Relaxed surfaces of YScS3 (Pnma)

Miller indices refer to the conventional cell with roughly a = 7.0 Å, b = 9.5 Å, c = 6.4 Å. A slab's termination, or an adsorbate's site, needn't be the most stable one. Unless it was free, the lattice is the bulk crystal's, which may come from another functional.

A (121) slab (48 S, 16 Sc and 16 Y atoms), relaxed in r2SCAN with the first 30 atoms held:
80
Lattice="9.4801 0 0 -0.88 13.4087 0 0 0 28.0678" pbc="T T F"
Y 0.095 2.216 11.888
Y 4.489 1.949 12.158
S -0.198 10.869 12.346
Sc 2.59 5.103 12.358
Sc 7.33 5.103 12.358
Sc 2.15 11.807 12.358
Sc 6.89 11.807 12.358
S 4.498 12.745 12.37
Y 0.691 8.256 12.558
Y 5.085 7.989 12.828
S 4.982 5.123 13.296
S 7.698 7.431 13.391
S 3.021 9.694 13.532
S 2.159 2.935 13.587
S 8.637 0.407 13.714
S 1.723 6.476 14.354
S 8.201 3.948 14.481
S 6.459 10.598 14.536
S 1.782 12.861 14.677
S 5.378 1.76 14.772
Y 4.395 12.302 15.24
Y -0.691 12.035 15.51
Sc 3.03 1.78 15.71
Sc 7.77 1.78 15.71
S 4.982 7.547 15.698
Sc 2.59 8.485 15.71
Sc 7.33 8.485 15.71
S 0.198 9.423 15.722
Y 5.871 4.934 15.91
Y 0.785 4.667 16.18
S 0.761 13.124 7.621
S 6.75 4.235 7.803
S 1.899 6.045 7.924
S 4.634 8.122 7.952
S 7.025 10.819 7.963
Y 4.541 5.554 8.782
S 5.022 0.918 8.867
Sc 2.471 1.455 8.95
Sc 7.209 2.127 9.03
Y 8.998 5.422 8.964
Sc 2.344 8.267 8.979
S 0.186 2.742 9.091
Sc 6.763 8.709 9.13
Y -0.187 11.538 9.395
Y 4.999 11.862 9.455
S -0.163 8.419 9.608
S 2.502 10.718 9.921
S 3.395 3.674 10.348
S 7.304 13.239 10.287
S 6.541 6.44 10.354
S 3.042 7.265 11.14
S 5.892 9.869 11.096
S 2.16 0.486 11.197
S 6.935 2.826 11.378
S 0.21 5.142 11.519
S 0.67 1.741 16.549
S 3.425 4.057 16.69
S 8.2 6.397 16.87
S 6.438 13.027 16.928
S 3.588 10.423 16.972
S 3.819 0.443 17.714
S 6.965 3.209 17.72
S 2.176 7.052 17.781
S 6.978 9.574 18.147
S 0.163 11.873 18.46
Y 4.481 8.43 18.613
Y 0.187 8.754 18.673
Sc 2.717 11.583 18.938
S 0.694 4.141 18.976
Sc 3.151 4.756 19.038
Y 1.362 1.461 19.104
Sc 7.889 5.428 19.118
Sc 7.136 12.025 19.089
S 5.338 5.965 19.201
Y 5.819 1.329 19.285
S 8.461 0.838 20.144
S 2.455 9.473 20.104
S 4.846 12.17 20.116
S 3.61 2.648 20.265
S 8.719 7.168 20.447

A (121) slab (48 S, 16 Sc and 16 Y atoms), relaxed in r2SCAN:
80
Lattice="9.4801 0 0 -0.88 13.4087 0 0 0 29.3485" pbc="T T F"
S 8.135 0.184 7.769
S 8.157 4.143 8.485
S 6.668 10.564 8.472
S 2.036 12.814 8.534
S 5.365 2.045 8.78
Y 4.891 12.547 8.995
Y -0.586 12.107 9.308
Sc 7.789 1.861 9.439
S 4.979 7.367 9.361
S 0.299 9.278 9.532
Sc 3.139 1.565 9.686
Sc 7.191 8.6 9.715
Sc 2.755 8.609 9.756
Y 5.889 4.791 9.912
S 3.17 4.17 10.444
Y 0.448 4.412 10.428
S 0.709 1.668 10.48
S 8.225 6.486 10.939
S 3.633 10.536 10.892
S 6.391 13.226 11.084
S 7.1 3.234 11.709
S 2.257 7.305 11.722
S 3.87 0.634 11.841
S 6.961 9.535 12.007
S 0.193 11.758 11.99
Y 0.106 8.896 12.413
Sc 3.059 5.118 12.919
Y 4.502 8.763 12.87
S 5.353 6.119 13.024
Sc 2.571 11.824 12.952
Sc 7.355 11.883 12.992
S 0.677 4.231 13.122
Sc 7.732 5.257 13.101
Y 1.559 1.592 13.186
Y 6.066 1.323 13.374
S 4.968 11.831 13.913
S 8.616 0.76 14.138
S 3.93 3.029 14.09
S 2.154 9.655 14.162
S 8.676 7.23 14.406
S 1.684 13.181 14.942
S 2.624 6.242 15.21
S 8.206 10.756 15.187
S 7.31 3.973 15.259
S 5.392 8.58 15.436
Y 5.174 5.679 15.975
Sc 3.508 1.745 16.248
S 1.083 2.771 16.227
Y 0.201 5.41 16.162
S 5.887 0.883 16.324
Sc 8.181 1.884 16.43
Sc 3.005 8.527 16.356
Sc 7.789 8.586 16.397
Y 5.858 11.648 16.478
Y 0.774 11.515 16.936
S 3.4 10.876 17.341
S 0.687 8.653 17.359
S 7.37 6.368 17.508
S 4.14 3.769 17.64
S 8.103 13.105 17.627
S 3.969 7.185 18.264
S 3.015 0.516 18.41
S 6.727 9.874 18.457
Y 1.312 2.59 18.921
S 8.07 2.832 18.905
S 1.051 5.334 18.869
Y 5.351 2.212 19.437
Sc 3.17 11.811 19.633
Sc 7.605 11.802 19.593
Sc 8.101 5.437 19.662
S 0.581 11.133 19.816
Sc 3.451 5.141 19.91
Y 1.466 8.304 20.041
S 5.381 13.043 19.987
Y 5.469 7.864 20.353
S 5.875 4.957 20.568
S 8.324 7.597 20.814
S 3.083 2.859 20.864
S 3.692 9.847 20.877
S 3.105 6.818 21.579

A (101) slab (36 S, 12 Sc and 12 Y atoms), relaxed in r2SCAN:
60
Lattice="9.4801 0 0 0 9.5234 0 0 0 29.5362" pbc="T T F"
S 8.064 0.711 7.672
S 8.064 4.051 7.672
Y 6.032 2.381 8.346
Y 0.339 2.381 8.743
S 3.16 2.381 8.739
S 5.345 5.292 9.381
S 5.345 8.993 9.381
S 8.653 7.143 9.615
Sc 7.757 4.898 9.97
Sc 7.757 9.387 9.97
Sc 3.13 0.074 10.14
Sc 3.13 4.688 10.14
S 7.173 2.381 10.645
S 0.727 0.574 10.758
S 0.727 4.188 10.758
S 2.679 7.143 10.769
Y 5.328 7.143 11.647
Y 0.18 7.143 12.08
S 3.893 0.73 12.38
S 3.893 4.032 12.38
S 7.316 5.416 12.462
S 7.316 8.869 12.462
Y 1.531 2.381 12.76
Y 6.021 2.381 13.107
S 8.589 2.381 13.916
S 1.089 5.432 14.105
S 1.089 8.853 14.105
S 4.332 7.143 14.255
Sc 3.47 0 14.768
Sc 8.21 0 14.768
Sc 3.47 4.762 14.768
Sc 8.21 4.762 14.768
S 2.608 2.381 15.281
S 5.851 0.67 15.431
S 5.851 4.092 15.431
S 7.831 7.143 15.62
Y 0.919 7.143 16.429
Y 5.409 7.143 16.776
S 9.104 0.654 17.074
S 9.104 4.108 17.074
S 3.047 5.491 17.157
S 3.047 8.794 17.157
Y 6.76 2.381 17.456
Y 1.612 2.381 17.889
S 4.261 2.381 18.767
S 6.213 5.336 18.778
S 6.213 8.949 18.778
S 9.247 7.143 18.891
Sc 3.81 4.835 19.396
Sc 3.81 9.45 19.396
Sc 8.663 0.136 19.566
Sc 8.663 4.625 19.566
S 7.767 2.381 19.921
S 1.595 0.53 20.155
S 1.595 4.232 20.155
S 3.78 7.143 20.797
Y 6.601 7.143 20.794
Y 0.908 7.143 21.19
S 8.356 5.473 21.864
S 8.356 8.812 21.864

A (100) slab (24 S, 8 Sc and 8 Y atoms), relaxed in r2SCAN:
40
Lattice="6.3847 0 0 0 9.5234 0 0 0 28.4045" pbc="T T F"
S 4.092 4.978 7.855
S 4.092 9.307 7.855
S 0.853 7.143 8.332
Y 3.441 2.381 8.734
S 6.011 2.381 8.994
Sc 6.25 4.957 9.006
Sc 6.25 9.328 9.006
Y 3.297 7.143 9.46
S 2 0.626 10.303
S 2 4.135 10.303
S 5.248 5.471 11.182
S 5.248 8.814 11.182
Y 0.314 2.381 11.738
S 2.242 7.143 12.051
Sc 3.167 4.8 12.437
Sc 3.167 9.485 12.437
S 4.116 2.381 12.676
Y 6.166 7.143 13.205
S 1.136 0.677 13.761
S 1.136 4.085 13.761
S 4.328 5.438 14.644
S 4.328 8.847 14.644
Y 2.974 2.381 15.199
S 0.924 7.143 15.729
Sc 6.359 0.038 15.968
Sc 6.359 4.723 15.968
S 5.434 2.381 16.354
Y 3.507 7.143 16.666
S 2.055 0.709 17.223
S 2.055 4.053 17.223
S 5.192 5.388 18.101
S 5.192 8.897 18.101
Y 0.104 2.381 18.944
Sc 3.057 0.195 19.399
Sc 3.057 4.566 19.399
S 2.818 7.143 19.41
Y 0.249 7.143 19.671
S 4.046 2.381 20.073
S 0.9 0.216 20.549
S 0.9 4.545 20.549

A (001) slab (24 S, 8 Sc and 8 Y atoms), relaxed in r2SCAN:
40
Lattice="7.0077 0 0 0 9.5234 0 0 0 27.1348" pbc="T T F"
S 4.572 5.025 7.717
S 4.572 9.26 7.717
S 6.759 2.381 7.951
Y 3.261 7.143 8.664
Sc 6.774 0.041 8.779
Sc 6.774 4.721 8.779
Y 4.231 2.381 8.996
S 0.532 7.143 9.172
S 2.164 0.665 9.913
S 2.164 4.097 9.913
S 5.736 0.641 10.92
S 5.736 4.121 10.92
S 3.907 7.143 11.155
Y 0.738 2.381 11.641
Sc 3.474 0.041 11.976
Sc 3.474 4.721 11.976
Y 6.384 7.143 12.189
S 3.168 2.381 12.922
S 1.33 5.467 13.114
S 1.33 8.818 13.114
S 4.834 5.467 14.021
S 4.834 8.818 14.021
S 6.672 2.381 14.213
Y 2.88 7.143 14.946
Sc 6.978 0.041 15.159
Sc 6.978 4.721 15.159
Y 4.241 2.381 15.494
S 0.403 7.143 15.98
S 2.232 0.641 16.215
S 2.232 4.121 16.215
S 5.668 0.665 17.222
S 5.668 4.097 17.222
S 4.036 7.143 17.963
Y 0.727 2.381 18.139
Sc 3.27 0.041 18.355
Sc 3.27 4.721 18.355
Y 6.765 7.143 18.471
S 3.256 2.381 19.184
S 1.068 5.025 19.418
S 1.068 9.26 19.418
